Relaxed surfaces of LiN7Ga7H (P3m1)

Miller indices refer to the conventional cell with roughly a = 3.2 Å, c = 20.5 Å. A slab's termination, or an adsorbate's site, needn't be the most stable one. Unless it was free, the lattice is the bulk crystal's, which may come from another functional.

A (11-20) slab (49 Ga, 7 H, 7 Li and 49 N atoms), relaxed in r2SCAN with the first 48 atoms held:
112
Lattice="5.5318 0 0 0 20.5856 0 0 0 23.6413" pbc="T T F"
Li 4.61 0.126 10.224
N 4.61 1.957 10.224
Ga 0.922 2.544 10.224
N 0.922 4.552 10.224
Ga 4.61 5.119 10.224
N 4.61 7.126 10.224
Ga 0.922 7.697 10.224
N 0.922 9.704 10.224
Ga 4.61 10.275 10.224
N 4.61 12.282 10.224
Ga 0.922 12.853 10.224
N 0.922 14.86 10.224
Ga 4.61 15.43 10.224
N 4.61 17.437 10.224
Ga 0.922 18.015 10.224
H 0.922 19.68 10.224
Li 1.844 0.126 11.821
N 1.844 1.957 11.821
Ga 3.688 2.544 11.821
N 3.688 4.552 11.821
Ga 1.844 5.119 11.821
N 1.844 7.126 11.821
Ga 3.688 7.697 11.821
N 3.688 9.704 11.821
Ga 1.844 10.275 11.821
N 1.844 12.282 11.821
Ga 3.688 12.853 11.821
N 3.688 14.86 11.821
Ga 1.844 15.43 11.821
N 1.844 17.437 11.821
Ga 3.688 18.015 11.821
H 3.688 19.68 11.821
Li 4.61 0.126 13.418
N 4.61 1.957 13.418
Ga 0.922 2.544 13.418
N 0.922 4.552 13.418
Ga 4.61 5.119 13.418
N 4.61 7.126 13.418
Ga 0.922 7.697 13.418
N 0.922 9.704 13.418
Ga 4.61 10.275 13.418
N 4.61 12.282 13.418
Ga 0.922 12.853 13.418
N 0.922 14.86 13.418
Ga 4.61 15.43 13.418
N 4.61 17.437 13.418
Ga 0.922 18.015 13.418
H 0.922 19.68 13.418
H 1.34 19.476 6.539
Li 3.059 0.843 6.982
N 0.901 4.573 6.997
N 4.582 7.127 7.019
N 0.93 9.676 7.023
N 4.608 12.26 7.027
N 0.932 14.858 7.037
N 4.658 17.461 7.083
N 4.667 1.732 7.156
Ga 0.653 2.766 7.236
Ga 4.753 5.306 7.248
Ga 0.737 7.851 7.238
Ga 4.791 10.432 7.237
Ga 0.742 13.027 7.239
Ga 0.829 18.144 7.173
Ga 4.799 15.627 7.271
Li 0.388 0.606 8.139
N 1.846 1.884 8.5
Ga 3.683 2.527 8.629
N 3.665 4.526 8.606
Ga 1.84 5.135 8.58
N 1.848 7.109 8.608
Ga 3.673 7.726 8.589
N 3.676 9.695 8.611
Ga 1.848 10.298 8.58
N 1.853 12.272 8.606
Ga 3.681 12.876 8.579
N 3.678 14.852 8.609
Ga 1.86 15.476 8.593
N 1.882 17.465 8.616
Ga 3.713 18.119 8.611
H 3.814 19.73 8.69
Ga 3.683 2.527 15.013
N 3.665 4.526 15.036
N 1.848 7.109 15.033
N 3.676 9.695 15.031
N 1.853 12.272 15.035
N 3.678 14.852 15.032
Ga 1.86 15.476 15.048
N 1.882 17.465 15.025
Ga 3.713 18.119 15.031
H 3.814 19.73 14.951
N 1.846 1.884 15.141
Ga 1.84 5.135 15.061
Ga 3.673 7.726 15.053
Ga 1.848 10.298 15.062
Ga 3.681 12.876 15.062
Li 0.388 0.606 15.502
Ga 0.653 2.766 16.405
Ga 4.753 5.306 16.394
Ga 0.737 7.851 16.403
Ga 4.791 10.432 16.405
Ga 0.742 13.027 16.402
Ga 4.799 15.627 16.37
N 4.667 1.732 16.486
Ga 0.829 18.144 16.468
N 0.901 4.573 16.644
N 4.582 7.127 16.622
N 0.93 9.676 16.618
N 4.608 12.26 16.615
N 0.932 14.858 16.604
N 4.658 17.461 16.558
Li 3.059 0.843 16.659
H 1.34 19.476 17.102

A (0001) slab (7 Ga, 1 H, 1 Li and 7 N atoms), relaxed in r2SCAN with the first 10 atoms held:
16
Lattice="3.1938 0 0 -1.5969 2.7659 0 0 0 33.6145" pbc="T T F"
N 1.597 0.922 11.456
Ga 0 1.844 12.023
N 0 1.844 14.03
Ga 1.597 0.922 14.601
N 1.597 0.922 16.608
Ga 0 1.844 17.179
N 0 1.844 19.186
Ga 1.597 0.922 19.757
N 1.597 0.922 21.764
Ga 0 1.844 22.334
Li 0 1.844 7.038
N 0 1.844 8.864
Ga 1.597 0.922 9.462
N 0 1.844 24.275
Ga 1.597 0.922 25.01
H 1.597 0.922 26.553

A (10-10) slab (28 Ga, 4 H, 4 Li and 28 N atoms), relaxed in r2SCAN with the first 32 atoms held:
64
Lattice="3.1938 0 0 0 20.5856 0 0 0 23.2796" pbc="T T F"
Li 0 0.126 9.796
N 0 1.957 9.796
Ga 0 5.119 9.796
N 0 7.126 9.796
Ga 0 10.275 9.796
N 0 12.282 9.796
Ga 0 15.43 9.796
N 0 17.437 9.796
Ga 1.597 2.544 10.718
N 1.597 4.552 10.718
Ga 1.597 7.697 10.718
N 1.597 9.704 10.718
Ga 1.597 12.853 10.718
N 1.597 14.86 10.718
Ga 1.597 18.015 10.718
H 1.597 19.68 10.718
Li 1.597 0.126 12.562
N 1.597 1.957 12.562
Ga 1.597 5.119 12.562
N 1.597 7.126 12.562
Ga 1.597 10.275 12.562
N 1.597 12.282 12.562
Ga 1.597 15.43 12.562
N 1.597 17.437 12.562
Ga 0 2.544 13.484
N 0 4.552 13.484
Ga 0 7.697 13.484
N 0 9.704 13.484
Ga 0 12.853 13.484
N 0 14.86 13.484
Ga 0 18.015 13.484
H 0 19.68 13.484
Li 1.597 20.455 6.886
N 1.597 7.062 7.068
N 1.597 12.267 7.062
N 1.597 17.493 7.076
N 1.597 1.675 7.231
Ga 1.597 5.251 7.3
Ga 1.597 10.457 7.283
Ga 1.597 15.675 7.284
Ga 0 2.396 7.899
N 0 4.428 7.893
Ga 0 7.666 7.861
N 0 9.649 7.9
Ga 0 12.86 7.86
N 0 14.85 7.892
Ga 0 18.076 7.904
H 0 19.722 7.967
N 0 17.45 15.337
N 0 1.861 15.382
Ga 0 5.109 15.41
N 0 7.083 15.377
Ga 0 10.277 15.418
N 0 12.255 15.381
Ga 0 15.47 15.392
Li 0 0.016 15.641
Ga 1.597 2.718 15.942
Ga 1.597 7.884 16
Ga 1.597 13.069 15.999
N 1.597 4.52 16.218
N 1.597 9.691 16.224
N 1.597 14.882 16.202
Ga 1.597 17.998 16.295
H 1.597 19.661 16.349

A (01-11) slab (28 Ga, 4 H, 4 Li and 28 N atoms), relaxed in r2SCAN with the first 24 atoms held:
64
Lattice="3.1938 0 0 -1.5969 20.7705 0 0 0 25.1807" pbc="T T F"
Ga 1.597 18.469 10.608
Ga 0 10.674 10.725
N 1.597 15.342 11.028
N 0 7.554 11.144
Ga 1.597 13.352 11.295
Ga 0 5.564 11.412
N 1.597 10.232 11.715
N 0 2.431 11.833
Ga 1.597 8.242 11.982
Li 0 0.616 12.076
N 1.597 5.125 12.401
N 1.597 18.141 12.513
Ga 1.597 3.135 12.668
Ga 1.597 16.152 12.78
H 0 20.487 13.127
N 1.597 13.032 13.199
Ga 0 18.837 13.349
Ga 1.597 11.043 13.466
N 0 15.71 13.769
N 1.597 7.922 13.886
Ga 0 13.72 14.037
Ga 1.597 5.933 14.153
N 0 10.6 14.456
N 1.597 2.799 14.574
N 1.597 17.434 7.12
Ga 1.597 15.693 7.575
Ga 0 18.22 7.722
H 0 19.81 7.652
N 1.597 12.297 7.774
Ga 1.597 10.542 8.215
N 0 14.952 8.294
N 1.597 7.144 8.447
Ga 0 13.007 8.483
Ga 1.597 5.392 8.913
N 0 9.803 8.932
Ga 0 7.858 9.149
Li 1.597 0.013 9.155
N 1.597 1.87 9.388
N 0 4.65 9.615
N 0 17.801 9.794
Ga 0 2.681 9.904
Ga 0 15.864 10.072
H 1.597 20.132 10.444
N 0 12.636 10.478
Li 1.597 0.919 14.692
Ga 0 8.649 14.674
N 0 5.468 15.129
Ga 0 3.505 15.342
N 0 18.571 15.273
H 0 0.187 15.634
Ga 0 16.599 15.57
N 0 13.384 16.007
Ga 1.597 19.271 16.151
Ga 0 11.431 16.305
Ga 1.597 14.293 16.489
N 1.597 16.115 16.455
N 0 8.222 16.654
Ga 0 6.274 16.967
Ga 1.597 9.108 17.159
N 1.597 10.927 17.164
Li 0 1.116 17.348
N 0 2.991 17.327
Ga 1.597 3.916 17.776
N 1.597 5.742 17.819
